Relaxed point defects in HgCd3Te4 (I-42m)

Each is one defect in a periodic cell, named by the atoms that it adds and removes. Nearby atoms may have rearranged, and its site needn't be the most stable one. Unless it was free, the lattice is the bulk crystal's, which may come from another functional.

One Hg vacancy (Cd48Hg15Te64, charge -2), relaxed in r2SCAN:
127
Lattice="13.1224 13.1224 0 -13.1224 13.1224 0 0 13.1224 13.1229" pbc="T T T"
Hg 0.002 6.49 0.004
Cd -3.28 9.846 0.017
Hg -6.645 13.137 -0.001
Hg 0.004 13.139 0.005
Hg 6.653 13.142 0.01
Cd 3.286 16.412 0.02
Hg 6.569 19.701 0.033
Hg 0.002 19.785 0.002
Cd 9.952 16.307 0.121
Cd 3.19 23.067 0.118
Te 11.673 14.58 1.451
Te 1.484 24.776 1.481
Te 1.641 4.858 1.644
Te -1.64 8.188 1.641
Te 4.917 8.204 1.647
Te -4.933 11.485 1.635
Te 1.645 11.475 1.649
Te 8.266 11.482 1.646
Te -8.262 14.766 1.648
Te 4.931 14.76 1.643
Te -4.916 18.039 1.642
Te 8.229 18.014 1.636
Te 1.636 18.055 1.638
Te 4.899 21.344 1.644
Te -1.644 21.387 1.649
Te -1.647 14.767 1.652
Cd 9.946 13.254 3.172
Cd 13.003 16.307 3.175
Cd 0.126 23.057 3.185
Cd 3.201 26.128 3.192
Cd 3.257 6.539 3.258
Cd -0.009 9.834 3.285
Cd 6.591 9.865 3.256
Cd -3.283 13.104 3.285
Cd 3.286 13.137 3.288
Cd -6.575 16.378 3.257
Cd 0.022 16.404 3.286
Cd 6.582 16.404 3.285
Cd -3.256 19.706 3.26
Cd 3.285 19.694 3.287
Cd 9.84 19.669 3.285
Cd 6.559 22.958 3.283
Te -1.615 24.626 4.845
Te 1.647 8.2 4.923
Te -1.625 11.485 4.933
Te 4.932 11.483 4.916
Te 8.223 14.745 4.898
Te -4.914 14.757 4.922
Te 1.642 14.753 4.94
Te -8.199 18.038 4.913
Te -1.629 18.043 4.918
Te 4.931 18.043 4.917
Te 11.505 18.029 4.894
Te -4.91 21.331 4.917
Te 1.633 21.331 4.904
Te 8.204 21.317 4.921
Te 4.924 24.61 4.902
Te 1.625 27.865 4.853
Hg 9.836 16.426 6.534
Hg -3.234 23.033 6.523
Hg 3.288 22.971 6.541
Cd -0.001 26.248 6.51
Hg 3.233 29.501 6.521
Hg 3.237 9.91 6.602
Cd 0.005 13.125 6.615
Cd 6.564 13.142 6.563
Hg -3.231 16.376 6.605
Hg 3.292 16.423 6.593
Cd -6.56 19.693 6.563
Cd 0.017 19.688 6.566
Cd 6.563 19.686 6.563
Cd 13.112 19.691 6.562
Hg 9.839 22.974 6.588
Cd 6.566 26.237 6.565
Te 4.904 14.74 8.231
Te -4.919 18.039 8.213
Te 1.621 18.025 8.234
Te 8.193 18.041 8.212
Te -8.211 21.332 8.207
Te -1.639 21.324 8.201
Te 4.922 21.313 8.207
Te 11.492 21.331 8.222
Te -4.928 24.604 8.211
Te 1.63 24.608 8.195
Te 8.208 24.614 8.23
Te -1.639 27.875 8.186
Te 4.918 27.88 8.203
Te 1.635 31.17 8.213
Te 1.619 11.504 8.282
Te -1.62 14.742 8.271
Cd 6.542 16.403 9.845
Cd 3.287 19.666 9.845
Cd 9.84 19.693 9.842
Cd 0.013 22.959 9.843
Cd 6.57 22.958 9.846
Cd 3.29 26.226 9.844
Cd -3.281 26.257 9.84
Cd -0.019 29.527 9.84
Cd -3.25 19.663 9.867
Cd -6.588 22.988 9.872
Cd 13.002 23.055 9.942
Cd 9.935 26.132 9.942
Cd 6.579 29.504 9.87
Cd 3.263 32.831 9.872
Cd 3.178 13.252 9.96
Cd 0.122 16.305 9.957
Te -1.637 17.983 11.486
Te 4.896 18.013 11.496
Te -4.911 21.328 11.48
Te 1.641 21.309 11.487
Te 8.227 21.341 11.488
Te -8.261 24.604 11.485
Te -1.639 24.601 11.482
Te 4.943 24.608 11.495
Te -4.929 27.88 11.486
Te 1.651 27.89 11.476
Te 8.27 27.892 11.481
Te -1.633 31.177 11.49
Te 4.924 31.165 11.491
Te 1.65 34.511 11.482
Te 1.451 14.58 11.682
Te 11.648 24.772 11.651
Cd 3.175 16.303 13.013
Cd 9.936 23.066 13.014
Hg 6.559 19.695 13.099
Cd 3.285 22.967 13.11
Cd -3.282 29.532 13.108
